Relaxed crystal structures

Ba3AlHO4 (I4/mcm), relaxed in r2SCAN+rVV10:
{"group": "I4/mcm", "cell": {"a": 7.156, "c": 11.542}, "sites": [["Ba", "4a", 0, 0, 0.25], ["Ba", "8h", 0.1698, 0.6698, 0], ["Al", "4b", 0, 0.5, 0.25], ["H", "4c", 0, 0, 0], ["O", "16l", 0.137, 0.637, 0.6529]]}

Ba6Al2O9 (I4/m), relaxed in r2SCAN+rVV10:
{"group": "I4/m", "cell": {"a": 7.183, "c": 11.464}, "sites": [["Ba", "4e", 0, 0, 0.2409], ["Ba", "8h", 0.3198, 0.1683, 0], ["Al", "4d", 0, 0.5, 0.25], ["O", "2a", 0, 0, 0], ["O", "16i", 0.1072, 0.662, 0.6531]]}

Ba3AlO3NH2 (Fmm2), relaxed in r2SCAN+rVV10:
{"group": "Fmm2", "cell": {"a": 10.353, "b": 11.68, "c": 10.188}, "sites": [["Ba", "8b", 0.25, 0.25, 0.25], ["Ba", "4a", 0, 0, 0.3335], ["Ba", "4a", 0, 0, 0.6677], ["Ba", "8d", 0.1709, 0, -0.0008], ["Al", "8c", 0, 0.2544, -0.0073], ["N", "8c", 0, 0.1582, 0.138], ["O", "8c", 0, 0.1549, 0.8591], ["O", "16e", 0.1353, 0.35, -0.0102], ["H", "8c", 0, 0.2105, 0.2193], ["H", "8d", 0.2543, 0, 0.2473]]}

Ba3AlO3NH2 (Cmce), relaxed in r2SCAN+rVV10:
{"group": "Cmce", "cell": {"a": 10.355, "b": 10.228, "c": 11.646}, "sites": [["Ba", "8e", 0.25, 0.2572, 0.25], ["Ba", "8f", 0, 0.3326, 0.9917], ["Ba", "8d", 0.171, 0, 0], ["Al", "8f", 0, 0.9925, 0.2549], ["N", "8f", 0, 0.1388, 0.1589], ["O", "8f", 0, 0.8616, 0.1543], ["O", "16g", 0.1349, 0.9844, 0.3508], ["H", "8f", 0, 0.2221, 0.2083], ["H", "8c", 0.25, 0.25, 0]]}

Ba3AlO4F (I4/mcm), relaxed in r2SCAN+rVV10:
{"group": "I4/mcm", "cell": {"a": 7.185, "c": 11.503}, "sites": [["Ba", "4a", 0, 0, 0.25], ["Ba", "8h", 0.1695, 0.6695, 0], ["Al", "4b", 0, 0.5, 0.25], ["F", "4c", 0, 0, 0], ["O", "16l", 0.1367, 0.6367, 0.6529]]}

BaLa2AlO4N (I4/mcm), relaxed in r2SCAN+rVV10:
{"group": "I4/mcm", "cell": {"a": 6.944, "c": 11.34}, "sites": [["Ba", "4a", 0, 0, 0.25], ["La", "8h", 0.1843, 0.6843, 0], ["Al", "4b", 0, 0.5, 0.25], ["N", "4c", 0, 0, 0], ["O", "16l", 0.135, 0.635, 0.6473]]}

Ba2LaAlO5 (Fmmm), relaxed in r2SCAN+rVV10:
{"group": "Fmmm", "cell": {"a": 9.855, "b": 10.176, "c": 11.226}, "sites": [["Ba", "8f", 0.25, 0.25, 0.25], ["Ba", "8h", 0, 0.3241, 0], ["La", "8g", 0.1817, 0, 0], ["Al", "8i", 0, 0, 0.2521], ["O", "8e", 0.25, 0.25, 0], ["O", "16m", 0, 0.1288, 0.1478], ["O", "16n", 0.143, 0, 0.3494]]}

Ba3AlHO4 (Pnma), relaxed in r2SCAN+rVV10:
{"group": "Pnma", "cell": {"a": 10.434, "b": 8.155, "c": 7.209}, "sites": [["Ba", "4c", 0.0359, 0.25, 0.0992], ["Ba", "8d", 0.1654, 0.0255, 0.6018], ["Al", "4c", 0.3961, 0.25, 0.8106], ["O", "4c", 0.2312, 0.25, 0.8707], ["O", "4c", 0.4882, 0.25, 0.0175], ["O", "8d", 0.0724, 0.5654, 0.1944], ["H", "4c", 0.2691, 0.25, 0.3392]]}

Ba3AlO3NH2 (Pnma), relaxed in r2SCAN+rVV10:
{"group": "Pnma", "cell": {"a": 10.48, "b": 8.36, "c": 7.366}, "sites": [["Ba", "4c", 0.0423, 0.25, 0.0828], ["Ba", "8d", 0.1698, 0.0355, 0.584], ["Al", "4c", 0.3929, 0.25, 0.8027], ["O", "4c", 0.2268, 0.25, 0.8517], ["N", "4c", 0.4841, 0.25, 0.0213], ["O", "8d", 0.0748, 0.5705, 0.1855], ["H", "4c", 0.4171, 0.25, 0.1224], ["H", "4c", 0.2782, 0.25, 0.3149]]}

Ba3AlO3NHF (Pnma), relaxed in r2SCAN+rVV10:
{"group": "Pnma", "cell": {"a": 10.465, "b": 8.308, "c": 7.363}, "sites": [["Ba", "4c", 0.0414, 0.25, 0.0841], ["Ba", "8d", 0.1726, 0.0348, 0.5804], ["Al", "4c", 0.394, 0.25, 0.8017], ["O", "4c", 0.2277, 0.25, 0.852], ["N", "4c", 0.4857, 0.25, 0.0191], ["O", "8d", 0.0745, 0.5697, 0.184], ["H", "4c", 0.4199, 0.25, 0.1206], ["F", "4c", 0.2773, 0.25, 0.318]]}

Ba3AlO3NHF (Cmce), relaxed in r2SCAN+rVV10:
{"group": "Cmce", "cell": {"a": 10.378, "b": 10.253, "c": 11.607}, "sites": [["Ba", "8e", 0.25, 0.2574, 0.25], ["Ba", "8f", 0, 0.3324, 0.9921], ["Ba", "8d", 0.171, 0, 0], ["Al", "8f", 0, 0.9926, 0.255], ["N", "8f", 0, 0.1393, 0.1599], ["O", "8f", 0, 0.8623, 0.1538], ["O", "16g", 0.1348, 0.9841, 0.3509], ["H", "8f", 0, 0.2215, 0.2107], ["F", "8c", 0.25, 0.25, 0]]}

Ba3AlO3NHF (P212121), relaxed in r2SCAN+rVV10:
{"group": "P2_12_12_1", "cell": {"a": 10.542, "b": 8.434, "c": 7.096}, "sites": [["Ba", "4a", 0.0441, 0.242, 0.3632], ["Ba", "4a", 0.1682, 0.0244, 0.8561], ["Ba", "4a", 0.1557, 0.4667, 0.8473], ["Al", "4a", 0.3953, 0.249, 0.0592], ["O", "4a", 0.2321, 0.2417, 0.1203], ["O", "4a", 0.4894, 0.2596, 0.2659], ["O", "4a", 0.4324, 0.0675, 0.9483], ["N", "4a", 0.4282, 0.4424, 0.949], ["H", "4a", 0.4137, 0.464, 0.8093], ["F", "4a", 0.2727, 0.2455, 0.5943]]}

Ba3AlO3NHF (Pnma), relaxed in r2SCAN+rVV10:
{"group": "Pnma", "cell": {"a": 10.329, "b": 8.128, "c": 7.531}, "sites": [["Ba", "4c", 0.0242, 0.25, 0.1166], ["Ba", "8d", 0.1742, 0.0187, 0.5838], ["Al", "4c", 0.4008, 0.25, 0.802], ["N", "4c", 0.2307, 0.25, 0.8822], ["O", "4c", 0.4888, 0.25, 0.0059], ["O", "8d", 0.066, 0.5661, 0.1893], ["H", "4c", 0.143, 0.25, 0.8213], ["F", "4c", 0.2654, 0.25, 0.3311]]}
